Relaxed structures from a DFT study of interstitial H at the extrinsic stacking fault on (111) in GaAs (F-43m)

They can include metastable forms, forms that only their symmetry keeps from distorting, and reference structures, such as a clean host or a free molecule. Many lattices were held, and may come from another functional. Learned potentials proposed many of the starting structures, and made any amorphous part.

A periodic cell with the fault and a point defect at one site (84 As, 84 Ga and 1 H atoms, charge +1), relaxed in r2SCAN:
169
Lattice="12.0318 -6.9465 0 0 13.8931 0 0 0 22.9622" pbc="T T T"
As 6.016 -3.467 2.432
As 10.018 -3.46 2.419
As -0.001 0.008 2.431
As 4.013 0.008 2.432
As 8.018 0.007 2.433
As 2.005 3.482 2.424
As 6.026 3.487 2.418
As 10.028 3.479 2.433
As 0.001 6.952 2.43
As 4.011 6.952 2.431
As 8.026 6.954 2.433
As 2.006 10.43 2.437
Ga 8.022 -4.624 3.243
Ga 12.022 -4.615 3.219
Ga 6.015 -1.153 3.247
Ga 2.006 -1.144 3.245
Ga 10.025 -1.148 3.241
Ga 4.022 2.333 3.218
Ga 8.022 2.323 3.243
Ga 2.006 5.796 3.243
Ga 6.019 5.799 3.242
Ga 10.029 5.794 3.247
Ga 0.002 9.267 3.242
Ga 4.012 9.267 3.242
As 8.023 -4.621 5.703
As 12.007 -4.602 5.674
As 6.016 -1.153 5.71
As 2.006 -1.14 5.719
As 10.021 -1.144 5.7
As 4.035 2.344 5.673
As 8.019 2.326 5.703
As 2.006 5.796 5.703
As 6.023 5.802 5.7
As 10.027 5.793 5.71
As 0.003 9.262 5.702
As 4.009 9.263 5.702
Ga 2.005 1.21 6.413
Ga 10.026 -5.783 6.521
Ga 8.024 -2.308 6.53
Ga 12.025 -2.294 6.521
Ga 6.017 1.164 6.521
Ga 10.022 1.168 6.523
Ga 8.021 4.638 6.53
Ga 4.019 4.652 6.52
Ga 2.007 8.107 6.529
Ga 6.021 8.114 6.524
Ga 0.004 11.576 6.507
Ga 4.009 11.577 6.507
As 2.005 1.529 8.882
As 10.022 -5.788 8.996
As 8.017 -2.314 9.002
As 12.014 -2.263 8.996
As 6.023 1.159 8.996
As 10.003 1.153 8.996
As 8.027 4.634 9.002
As 11.972 4.578 8.99
As 4.03 4.678 8.996
As 2.007 8.104 9.002
As 6.04 8.099 8.996
As 4.072 11.526 8.99
H 1.986 0.075 9.368
Ga 8.022 -4.623 9.835
Ga 10.003 -1.143 9.836
Ga 8.022 2.325 9.835
Ga 12.009 2.259 9.84
Ga 2.007 5.797 9.837
Ga 6.039 5.803 9.836
Ga 4.034 9.207 9.84
Ga 11.942 -4.545 9.855
Ga 6.035 -1.144 9.855
Ga 4.101 2.396 9.858
Ga 10.009 5.803 9.854
Ga 2.006 12.208 10.01
As 6.031 -1.169 12.294
As 10.027 -1.163 12.285
As 0.001 2.317 12.292
As 4.012 2.316 12.293
As 8.021 2.31 12.284
As 12.029 2.302 12.29
As 2.007 5.788 12.285
As 6.018 5.783 12.285
As 10.014 5.777 12.294
As 4.016 9.249 12.29
As 8.024 9.256 12.284
As 2.006 12.711 12.357
Ga 10.02 -3.475 13.12
Ga 4.043 -0.002 13.112
Ga 8.031 -0.001 13.12
Ga 12.03 -0.012 13.117
Ga 2.006 3.479 13.115
Ga 6.024 3.471 13.121
Ga 10.024 3.459 13.119
Ga 4.015 6.935 13.118
Ga 8.013 6.946 13.119
Ga 12.001 6.946 13.11
Ga 6.02 10.406 13.118
Ga 2.005 10.369 13.156
As 10.026 -3.475 15.582
As 0.002 -0.001 15.574
As 4.011 -0.002 15.575
As 8.023 -0.002 15.582
As 2.007 3.472 15.578
As 6.019 3.471 15.582
As 10.028 3.469 15.581
As 0 6.94 15.58
As 4.014 6.939 15.581
As 8.023 6.945 15.581
As 2.007 10.404 15.607
As 6.018 10.416 15.581
Ga 6.018 -1.161 16.398
Ga 10.027 -1.16 16.403
Ga 0.002 2.315 16.398
Ga 4.013 2.315 16.398
Ga 8.023 2.313 16.403
Ga 12.025 2.304 16.41
Ga 2.007 5.787 16.402
Ga 6.019 5.786 16.403
Ga 10.029 5.786 16.398
Ga 4.021 9.25 16.409
Ga 8.023 9.259 16.403
Ga 2.006 12.732 16.398
As 2.006 -1.158 18.849
As 6.014 -1.157 18.849
As 0.001 2.315 18.85
As 4.011 2.315 18.85
As 10.03 5.789 18.849
As 8.022 -4.631 18.854
As 10.026 -1.158 18.853
As 8.022 2.315 18.854
As 12.031 2.312 18.859
As 2.006 5.789 18.852
As 6.019 5.788 18.853
As 4.015 9.259 18.858
Ga 10.028 -5.789 19.666
Ga 4.011 -2.316 19.666
Ga 8.02 -2.314 19.664
Ga 2.006 1.158 19.665
Ga 6.016 1.158 19.666
Ga 10.025 1.157 19.672
Ga 0.001 4.632 19.665
Ga 4.012 4.632 19.665
Ga 8.026 4.632 19.664
Ga 2.007 8.104 19.671
Ga 6.02 8.102 19.672
Ga 0.001 11.577 19.666
As 10.028 -5.785 22.121
As 4.011 -2.312 22.121
As 8.018 -2.31 22.118
As 2.006 1.161 22.12
As 6.015 1.161 22.12
As 10.025 1.16 22.126
As 0 4.635 22.118
As 4.012 4.635 22.119
As 8.026 4.636 22.118
As 2.007 8.109 22.126
As 6.019 8.106 22.126
As 0.001 11.58 22.121
Ga 6.016 -3.47 22.936
Ga 10.023 -3.467 22.927
Ga 0.002 0.003 22.934
Ga 4.011 0.003 22.935
Ga 8.019 0.004 22.937
Ga 2.006 3.478 22.93
Ga 6.02 3.479 22.926
Ga 10.028 3.477 22.937
Ga 0.001 6.95 22.935
Ga 4.012 6.949 22.937
Ga 8.025 6.95 22.938
Ga 2.007 10.426 22.939

A periodic cell with the fault and a point defect at one site (84 As, 84 Ga and 1 H atoms, charge +1), relaxed in r2SCAN:
169
Lattice="12.0318 -6.9465 0 0 13.8931 0 0 0 22.9622" pbc="T T T"
As 10.023 -3.47 2.43
As 0 0 2.429
As 4.011 -0.001 2.431
As 8.022 0.001 2.43
As 12.028 0.003 2.43
As 2.004 3.475 2.431
As 6.017 3.475 2.43
As 10.031 3.476 2.431
As 4.011 6.948 2.43
As 8.026 6.95 2.431
As 2.006 10.415 2.43
As 6.017 10.416 2.43
Ga 8.022 -4.63 3.249
Ga 12.027 -4.629 3.233
Ga 6.018 -1.162 3.234
Ga 10.026 -1.156 3.246
Ga 4.011 2.317 3.235
Ga 8.027 2.319 3.234
Ga 2.002 5.794 3.233
Ga 6.021 5.794 3.234
Ga 10.028 5.791 3.246
Ga 0 9.263 3.249
Ga 4.012 9.262 3.246
Ga 2.004 12.73 3.233
As 8.022 -4.629 5.707
As 12.017 -4.623 5.689
As 6.018 -1.173 5.69
As 10.024 -1.154 5.704
As 4.011 2.317 5.703
As 8.037 2.324 5.69
As 1.993 5.801 5.689
As 6.03 5.8 5.689
As 10.03 5.792 5.704
As 0 9.263 5.707
As 4.012 9.26 5.704
As 2.004 12.72 5.689
Ga 10.024 -5.788 6.529
Ga 8.025 -2.316 6.529
Ga 12.029 -2.312 6.518
Ga 1.979 1.144 6.47
Ga 6.043 1.144 6.47
Ga 10.03 1.159 6.529
Ga 8.026 4.635 6.519
Ga 12.03 4.63 6.529
Ga 4.012 4.664 6.47
Ga 2.006 8.11 6.529
Ga 6.018 8.109 6.53
Ga 4.011 11.576 6.519
As 10.028 -5.783 9.003
As 8.018 -2.313 9.003
As 12.017 -2.304 8.992
As 1.941 1.123 8.955
As 6.08 1.124 8.955
As 10.025 1.163 9.003
As 8.038 4.643 8.993
As 4.011 4.708 8.955
As 2.004 8.105 9.002
As 6.018 8.104 9.003
As 0.004 11.58 9.003
As 4.011 11.562 8.992
Ga 4.009 2.318 9.242
Ga 8.021 -4.629 9.828
Ga 12.012 -4.601 9.829
Ga 6.001 -1.185 9.829
Ga 10.013 -1.148 9.832
Ga 8.04 2.346 9.83
Ga 1.972 5.794 9.828
Ga 6.05 5.794 9.83
Ga 10.04 5.799 9.833
Ga 4.01 9.249 9.833
Ga 0 9.265 9.828
Ga 2.02 12.707 9.83
H 4.032 2.315 11.118
As 8.022 -4.628 12.279
As 12.025 -4.633 12.281
As 6.026 -1.158 12.281
As 10.027 -1.154 12.283
As 8.031 2.314 12.282
As 2.007 5.803 12.281
As 6.017 5.802 12.282
As 10.029 5.793 12.284
As 0.001 9.266 12.279
As 4.012 9.265 12.283
As 1.999 12.734 12.282
As 4.013 2.319 12.651
Ga 12.029 -6.946 13.121
Ga 10.019 -3.468 13.112
Ga 8.027 0.001 13.121
Ga 12.027 0.009 13.111
Ga 10.035 3.479 13.112
Ga 4.012 6.955 13.121
Ga 8.028 6.956 13.113
Ga 2.004 10.415 13.112
Ga 6.019 10.415 13.111
Ga 4.012 -0.097 13.177
Ga 1.92 3.528 13.173
Ga 6.104 3.527 13.178
As 6.018 -3.472 15.577
As 10.026 -3.468 15.578
As 0.003 0.005 15.585
As 4.012 -0.015 15.626
As 8.022 0.005 15.585
As 1.992 3.486 15.623
As 6.036 3.487 15.627
As 10.031 3.478 15.578
As 4.013 6.949 15.585
As 0 6.952 15.577
As 8.025 6.952 15.578
As 2.007 10.421 15.578
Ga 8.023 -4.627 16.401
Ga 12.018 -4.631 16.418
Ga 6.03 -1.166 16.419
Ga 10.03 -1.154 16.402
Ga 4.013 2.32 16.415
Ga 8.041 2.315 16.42
Ga 2.004 5.809 16.418
Ga 6.023 5.81 16.421
Ga 10.028 5.792 16.402
Ga 0.003 9.265 16.401
Ga 4.013 9.267 16.402
Ga 1.995 12.727 16.419
As 8.022 -4.627 18.852
As 12.028 -4.63 18.864
As 6.021 -1.159 18.865
As 10.028 -1.155 18.853
As 4.012 2.319 18.862
As 8.028 2.317 18.866
As 2.005 5.797 18.864
As 6.019 5.798 18.866
As 10.027 5.792 18.853
As 0.001 9.265 18.853
As 4.012 9.266 18.853
As 2.002 12.735 18.865
Ga 10.023 -5.788 19.673
Ga 4.011 -2.314 19.673
Ga 8.027 -2.315 19.674
Ga 2.004 1.159 19.672
Ga 6.021 1.159 19.673
Ga 10.033 1.158 19.674
Ga 0 4.635 19.673
Ga 4.012 4.638 19.673
Ga 8.025 4.636 19.674
Ga 12.029 4.631 19.673
Ga 2.007 8.112 19.673
Ga 6.018 8.113 19.674
As 10.026 -5.787 22.125
As 4.011 -2.315 22.126
As 8.022 -2.314 22.125
As 2.005 1.159 22.125
As 6.016 1.159 22.125
As 10.028 1.159 22.126
As 0 4.633 22.126
As 4.011 4.633 22.125
As 8.023 4.633 22.127
As 2.006 8.106 22.125
As 6.017 8.107 22.126
As 0 11.578 22.125
Ga 6.017 -3.473 22.938
Ga 10.026 -3.471 22.938
Ga -0.001 0.001 22.935
Ga 4.011 0.001 22.937
Ga 8.023 0.001 22.937
Ga 2.006 3.475 22.937
Ga 6.017 3.475 22.936
Ga 10.028 3.475 22.939
Ga 0 6.949 22.937
Ga 4.012 6.95 22.937
Ga 8.023 6.949 22.938
Ga 2.006 10.42 22.938

A periodic cell with the fault and a point defect at one site (84 As, 84 Ga and 1 H atoms, charge +1), relaxed in r2SCAN:
169
Lattice="12.0318 -6.9465 0 0 13.8931 0 0 0 22.9622" pbc="T T T"
H 0.061 -0.006 1.292
As 6.018 -3.471 2.438
As 10.019 -3.466 2.438
As 4.018 0.008 2.439
As 8.022 0.003 2.438
As 2.016 3.481 2.437
As 6.016 3.476 2.439
As 10.028 3.465 2.436
As 0.001 6.951 2.438
As 4.012 6.95 2.438
As 8.013 6.955 2.437
As 2.006 10.415 2.439
As 0.006 0.003 2.827
Ga 8.018 -4.625 3.271
Ga 2.097 -1.207 3.34
Ga 6.025 -1.158 3.264
Ga 10.027 -1.146 3.264
Ga 4.017 2.321 3.271
Ga 8.016 2.314 3.263
Ga 0.003 2.423 3.332
Ga 9.94 5.74 3.325
Ga 2.008 5.801 3.264
Ga 6.01 5.788 3.264
Ga 0.002 9.26 3.271
Ga 4.018 9.261 3.264
As 8.02 -4.626 5.72
As 6.02 -1.155 5.716
As 10.029 -1.153 5.716
As 4.016 2.321 5.72
As 8.022 2.319 5.716
As 2.007 5.794 5.716
As 6.017 5.791 5.716
As 0.002 9.262 5.72
As 4.014 9.265 5.717
As 2.027 -1.165 5.773
As 0.002 2.339 5.767
As 10.013 5.783 5.762
Ga 8.026 -2.308 6.543
Ga 6.021 1.159 6.543
Ga 10.025 1.161 6.543
Ga 4.012 4.638 6.543
Ga 2.011 8.108 6.544
Ga 6.016 8.105 6.543
Ga 10.018 -5.779 6.557
Ga 4.036 -2.324 6.571
Ga 2.018 1.168 6.559
Ga 8.004 4.623 6.567
Ga 0.003 4.659 6.569
Ga 0.002 11.569 6.558
As 10.026 -5.786 9.018
As 4.02 -2.317 9.028
As 8.024 -2.313 9.008
As 2.008 1.162 9.02
As 6.016 1.159 9.008
As 10.027 1.162 9.008
As 0.001 4.642 9.026
As 4.01 4.634 9.008
As 8.016 4.63 9.025
As 2.007 8.109 9.009
As 6.018 8.106 9.008
As 0.001 11.579 9.019
Ga 8.019 -4.627 9.83
Ga 2.009 -1.157 9.832
Ga 6.023 -1.153 9.833
Ga 10.023 -1.151 9.832
Ga 0.001 2.321 9.832
Ga 4.014 2.32 9.831
Ga 8.02 2.313 9.832
Ga 2.01 5.796 9.832
Ga 6.011 5.793 9.832
Ga 10.024 5.79 9.832
Ga 0 9.262 9.831
Ga 4.013 9.259 9.833
As 8.02 -4.628 12.28
As 2.007 -1.156 12.281
As 6.02 -1.154 12.281
As 10.025 -1.154 12.281
As 0.001 2.319 12.281
As 4.013 2.319 12.28
As 8.022 2.315 12.281
As 2.009 5.793 12.281
As 6.014 5.793 12.28
As 10.027 5.791 12.281
As 0.001 9.262 12.28
As 4.012 9.261 12.281
Ga 6.014 -3.47 13.096
Ga 10.026 -3.47 13.096
Ga 0.001 0.002 13.097
Ga 4.013 0.002 13.096
Ga 8.022 0.002 13.104
Ga 2.007 3.477 13.097
Ga 6.019 3.477 13.097
Ga 10.026 3.474 13.097
Ga 0.001 6.945 13.097
Ga 4.011 6.948 13.104
Ga 8.02 6.949 13.097
Ga 2.007 10.42 13.097
As 6.01 -3.467 15.564
As 10.025 -3.469 15.566
As 0.001 0.003 15.566
As 4.014 0.003 15.566
As 8.022 0.003 15.572
As 2.008 3.477 15.566
As 6.023 3.479 15.565
As 10.026 3.473 15.566
As 0.001 6.942 15.565
As 4.011 6.949 15.572
As 8.019 6.95 15.566
As 2.006 10.42 15.566
Ga 8.015 -4.625 16.368
Ga 2.008 -1.156 16.373
Ga 6.017 -1.154 16.385
Ga 10.026 -1.155 16.385
Ga 0.001 2.321 16.373
Ga 4.018 2.322 16.369
Ga 8.022 2.317 16.385
Ga 2.007 5.792 16.385
Ga 6.016 5.792 16.385
Ga 10.025 5.791 16.373
Ga 0.001 9.257 16.368
Ga 4.011 9.264 16.385
As 8 -4.617 18.823
As 2.01 -1.158 18.831
As 6.018 -1.155 18.843
As 10.025 -1.154 18.842
As 0 2.324 18.831
As 4.031 2.33 18.823
As 8.02 2.316 18.843
As 2.007 5.793 18.843
As 6.014 5.792 18.843
As 10.021 5.789 18.831
As 0 9.241 18.823
As 4.011 9.263 18.843
Ga 10.004 -5.773 19.6
Ga 4.015 -2.315 19.65
Ga 2.027 1.174 19.599
Ga 0 4.64 19.649
Ga 8.016 4.631 19.649
Ga 0 11.554 19.599
Ga 8.023 -2.309 19.66
Ga 6.018 1.157 19.661
Ga 10.022 1.16 19.66
Ga 4.009 4.637 19.66
Ga 2.01 8.107 19.661
Ga 6.014 8.104 19.66
As 9.966 -5.751 22.073
As 4.025 -2.321 22.11
As 8.024 -2.312 22.12
As 2.061 1.194 22.071
As 6.013 1.158 22.121
As 10.024 1.163 22.12
As 4.008 4.634 22.121
As 8.006 4.625 22.109
As 0 4.652 22.109
As 2.006 8.111 22.121
As 6.016 8.105 22.12
As -0.001 11.514 22.071
Ga 12.028 -6.942 22.393
Ga 6.027 -3.477 22.947
Ga 10.041 -3.439 22.944
Ga 4.026 -0.024 22.945
Ga 8.021 0.003 22.945
Ga 1.99 3.506 22.944
Ga 6.004 3.469 22.947
Ga 9.994 3.474 22.942
Ga 4.01 6.95 22.945
Ga 8.002 6.922 22.943
Ga 0 6.964 22.947
Ga 2.038 10.423 22.945

A periodic cell with the fault and a point defect at one site (84 As, 84 Ga and 1 H atoms, charge +1), relaxed in r2SCAN:
169
Lattice="12.0318 -6.9465 0 0 13.8931 0 0 0 22.9622" pbc="T T T"
Ga 8.072 -0.025 0.033
As 6.024 -3.476 2.444
As 10.036 -3.476 2.445
As 0.007 -0.001 2.445
As 4.018 0 2.441
As 2.012 3.473 2.442
As 6.022 3.473 2.44
As 10.036 3.473 2.444
As 0.011 6.946 2.445
As 4.019 6.946 2.445
As 8.029 6.947 2.445
As 2.012 10.419 2.445
As 8.04 -0.007 2.471
Ga 8.03 -4.631 3.263
Ga 2.012 -1.16 3.262
Ga 6.022 -1.162 3.262
Ga 10.048 -1.165 3.274
Ga 0.008 2.314 3.263
Ga 4.016 2.316 3.258
Ga 8.031 2.319 3.262
Ga 2.015 5.789 3.263
Ga 6.024 5.79 3.262
Ga 10.034 5.789 3.262
Ga 0.008 9.261 3.264
Ga 4.018 9.261 3.262
As 8.026 -4.631 5.714
As 2.011 -1.157 5.713
As 6.02 -1.158 5.713
As 10.035 -1.159 5.721
As 0.006 2.316 5.714
As 4.016 2.317 5.71
As 8.026 2.317 5.713
As 2.011 5.79 5.714
As 6.022 5.789 5.713
As 10.032 5.789 5.713
As 0.005 9.263 5.714
As 4.016 9.263 5.713
Ga 10.031 -5.788 6.533
Ga 4.015 -2.315 6.536
Ga 8.026 -2.315 6.534
Ga 2.012 1.159 6.534
Ga 6.021 1.159 6.533
Ga 10.032 1.16 6.535
Ga 0.009 4.63 6.538
Ga 4.016 4.632 6.534
Ga 8.027 4.633 6.535
Ga 2.011 8.107 6.533
Ga 6.021 8.105 6.535
Ga 0.005 11.579 6.535
As 10.024 -5.787 9
As 4.01 -2.313 9.003
As 8.021 -2.314 9.002
As 2.006 1.161 9.002
As 6.016 1.161 9.002
As 10.027 1.161 9.002
As 0.002 4.633 9.004
As 4.011 4.634 9.002
As 8.022 4.634 9.003
As 2.005 8.111 9
As 6.016 8.107 9.003
As 0 11.581 9.002
Ga 8.02 -4.629 9.818
Ga 12.029 -4.631 9.813
Ga 2.005 -1.155 9.818
Ga 6.016 -1.155 9.816
Ga 10.026 -1.155 9.815
Ga 4.01 2.318 9.818
Ga 8.021 2.318 9.816
Ga 2.006 5.796 9.813
Ga 6.016 5.791 9.817
Ga 10.026 5.791 9.819
Ga -0.001 9.266 9.818
Ga 4.01 9.265 9.819
As 8.016 -4.627 12.273
As 12.021 -4.631 12.265
As 2.001 -1.154 12.272
As 6.014 -1.154 12.27
As 10.026 -1.154 12.269
As 4.005 2.322 12.275
As 8.019 2.32 12.271
As 12.028 2.322 12.272
As 2.002 5.802 12.265
As 6.013 5.794 12.272
As 10.023 5.793 12.273
As 4.008 9.267 12.273
Ga 12.028 -6.944 13.092
Ga 6.011 -3.469 13.091
Ga 10.02 -3.469 13.087
Ga 4.007 0.002 13.084
Ga 8.02 0.003 13.08
Ga 12.027 0.008 13.088
Ga 1.988 3.486 13.063
Ga 6.014 3.479 13.085
Ga 10.023 3.478 13.091
Ga 4.008 6.952 13.09
Ga 8.018 6.95 13.091
Ga 2.002 10.424 13.091
As 1.965 3.499 15.533
As 6.008 -3.467 15.566
As 10.017 -3.47 15.561
As 4.004 -0.005 15.563
As 8.032 -0.004 15.556
As 12.026 0.011 15.562
As 6.018 3.485 15.564
As 10.02 3.481 15.566
As 12.023 6.948 15.566
As 4.008 6.957 15.564
As 8.016 6.953 15.565
As 2 10.425 15.564
Ga 3.981 2.335 16.268
Ga 8.014 -4.625 16.382
Ga 12.014 -4.632 16.379
Ga 10.035 -1.16 16.386
Ga 6.028 -1.146 16.362
Ga 8.019 2.304 16.362
Ga 12.026 2.323 16.382
Ga 2 5.809 16.378
Ga 6.01 5.802 16.384
Ga 10.017 5.794 16.388
Ga 4.004 9.272 16.387
Ga 1.993 12.737 16.384
As 3.691 2.502 18.716
As 11.981 -4.621 18.839
As 6.034 -1.231 18.832
As 10.031 -1.158 18.844
As 8.096 2.34 18.831
As 1.973 5.833 18.838
As 6.021 5.795 18.843
As 10.023 5.788 18.845
As 8.015 9.242 18.839
As 0.017 9.282 18.84
As 4.013 9.269 18.845
As 2.003 12.73 18.843
H 4.946 1.791 19.244
Ga 8.06 -2.36 19.68
Ga 12.028 -2.31 19.678
Ga 1.891 1.124 19.696
Ga 10.087 1.151 19.679
Ga 12.025 4.637 19.678
Ga 8.022 4.652 19.696
Ga 3.983 4.751 19.695
Ga 2.006 8.135 19.677
Ga 6.011 8.11 19.677
Ga 10.003 8.094 19.677
Ga 3.994 11.571 19.695
Ga 6.463 0.902 19.852
As 10.036 -5.79 22.129
As 8.035 -2.325 22.133
As 2.011 1.159 22.136
As 10.045 1.156 22.133
As 0.006 4.631 22.129
As 4.015 4.631 22.135
As 8.042 4.638 22.138
As 2.016 8.103 22.129
As 6.024 8.101 22.129
As 0.01 11.577 22.129
As 4.018 11.561 22.138
As 6.044 1.145 22.207
Ga 6.03 -3.481 22.956
Ga 10.041 -3.48 22.957
Ga 4.001 -0.027 22.953
Ga 2.006 3.477 22.955
Ga 6.038 3.501 22.951
Ga 10.044 3.471 22.957
Ga 0.017 6.944 22.956
Ga 4.021 6.952 22.958
Ga 8.032 6.956 22.958
Ga 2.006 10.412 22.959
Ga 0.003 13.888 22.958

A periodic cell with the fault and a point defect at one site (84 As, 84 Ga and 1 H atoms, charge +1), relaxed in r2SCAN:
169
Lattice="12.0318 -6.9465 0 0 13.8931 0 0 0 22.9622" pbc="T T T"
As 12.026 -6.944 2.434
As 6.007 -3.457 2.427
As 10.021 -3.468 2.434
As 4.003 0.012 2.44
As 8.01 0.011 2.439
As 12.019 0.003 2.434
As 1.991 3.472 2.437
As 6.006 3.477 2.406
As 10.021 3.472 2.435
As 3.978 6.959 2.417
As 8.037 6.96 2.415
As 1.992 10.425 2.434
Ga 6.009 5.823 3.141
Ga 8.007 -4.62 3.218
Ga 2 -1.153 3.25
Ga 1.985 5.783 3.247
Ga 10.029 5.783 3.247
Ga 4.007 9.274 3.218
Ga 12.02 -4.633 3.257
Ga 10.014 -1.153 3.25
Ga 6.007 -1.143 3.255
Ga 3.998 2.329 3.26
Ga 8.014 2.328 3.258
Ga 12.025 2.314 3.256
H 5.971 4.166 5.168
As 8.051 -4.633 5.689
As 12.023 -4.643 5.715
As 6.006 -1.151 5.713
As 10.022 -1.178 5.708
As 3.972 2.297 5.728
As 8.037 2.296 5.725
As 12.018 2.303 5.714
As 6.01 5.61 5.654
As 1.964 5.793 5.708
As 10.049 5.792 5.708
As 3.956 9.265 5.688
As 1.989 12.716 5.708
Ga 1.982 1.126 6.55
Ga 10.027 1.126 6.549
Ga 4 -2.293 6.551
Ga 8.011 -2.297 6.551
Ga 12.013 -2.336 6.554
Ga 6.005 1.168 6.554
Ga 3.892 4.597 6.601
Ga 8.118 4.596 6.594
Ga 1.969 8.089 6.57
Ga 10.041 8.087 6.57
Ga 0 11.557 6.553
Ga 6.001 8.462 6.67
As 8.01 -2.32 9.015
As 12.019 -2.326 9.018
As 1.99 1.144 9.016
As 10.018 1.144 9.015
As 6.005 1.15 9.018
As 3.981 4.616 9.045
As 8.029 4.616 9.041
As 12.022 4.621 9.018
As 1.987 8.094 9.027
As 10.022 8.094 9.027
As 3.998 11.574 9.015
As 6.004 8.098 9.058
Ga 12.027 -4.637 9.847
Ga 6.004 -1.165 9.842
Ga 10.018 -1.166 9.844
Ga 3.995 2.29 9.848
Ga 8.014 2.291 9.847
Ga 12.012 2.309 9.846
Ga 6.006 5.745 9.836
Ga 1.99 12.727 9.845
Ga 8.034 -4.626 9.853
Ga 1.978 5.784 9.86
Ga 10.029 5.783 9.858
Ga 3.974 9.267 9.854
As 12.022 -4.637 12.293
As 6.005 -1.162 12.289
As 10.014 -1.164 12.291
As 3.997 2.308 12.293
As 8.012 2.308 12.293
As 12.019 2.31 12.293
As 1.989 5.784 12.302
As 6.005 5.788 12.284
As 10.021 5.784 12.301
As 3.998 9.258 12.297
As 8.011 9.258 12.296
As 1.995 12.729 12.292
Ga 10.019 -3.477 13.118
Ga 3.999 -0.007 13.117
Ga 8.01 -0.007 13.116
Ga 12.015 -0.004 13.119
Ga 1.993 3.466 13.118
Ga 6.004 3.466 13.109
Ga 10.015 3.467 13.118
Ga 3.996 6.941 13.114
Ga 8.013 6.941 13.114
Ga 12.025 6.943 13.12
Ga 1.989 10.416 13.119
Ga 6.004 10.418 13.114
As 10.016 -3.476 15.583
As 4 -0.003 15.582
As 8.01 -0.004 15.581
As 12.019 -0.002 15.583
As 1.995 3.47 15.582
As 6.004 3.472 15.576
As 10.015 3.471 15.582
As 4 6.944 15.58
As 8.009 6.943 15.58
As 12.022 6.944 15.583
As 1.993 10.417 15.583
As 6.004 10.416 15.578
Ga 12.022 -4.633 16.4
Ga 6.005 -1.162 16.397
Ga 10.015 -1.16 16.401
Ga 4.001 2.313 16.397
Ga 8.009 2.313 16.396
Ga 12.019 2.314 16.4
Ga 1.993 5.787 16.397
Ga 6.005 5.786 16.397
Ga 10.016 5.787 16.397
Ga 4 9.26 16.398
Ga 8.01 9.26 16.397
Ga 1.995 12.733 16.4
As 6.005 -1.162 18.849
As 8.01 2.314 18.849
As 12.024 -4.63 18.852
As 10.016 -1.158 18.854
As 4.001 2.314 18.85
As 12.019 2.316 18.852
As 1.994 5.789 18.85
As 6.005 5.787 18.851
As 10.017 5.789 18.851
As 3.999 9.262 18.852
As 8.011 9.262 18.851
As 1.995 12.735 18.854
Ga 8.012 -2.315 19.665
Ga 12.022 -2.316 19.666
Ga 1.996 1.158 19.666
Ga 6.006 1.153 19.658
Ga 10.015 1.158 19.666
Ga 3.998 4.631 19.662
Ga 8.012 4.63 19.661
Ga 12.021 4.631 19.666
Ga 1.993 8.105 19.661
Ga 6.006 8.104 19.661
Ga 10.018 8.105 19.66
Ga 4 11.578 19.666
As 10.023 -5.786 22.117
As 8.014 -2.313 22.124
As 12.022 -2.315 22.124
As 6.007 1.148 22.113
As 1.997 1.159 22.124
As 10.016 1.159 22.124
As 3.999 4.629 22.119
As 8.012 4.628 22.118
As 12.022 4.632 22.124
As 1.99 8.107 22.117
As 6.006 8.106 22.119
As 3.999 11.58 22.124
Ga 6.007 -3.469 22.927
Ga 10.018 -3.473 22.935
Ga 4.001 0.003 22.941
Ga 8.013 0.003 22.94
Ga 12.021 0 22.936
Ga 1.995 3.474 22.938
Ga 6.006 3.461 22.915
Ga 10.018 3.474 22.937
Ga 3.996 6.949 22.917
Ga 8.017 6.948 22.915
Ga 12.025 6.947 22.936
Ga 1.995 10.42 22.935
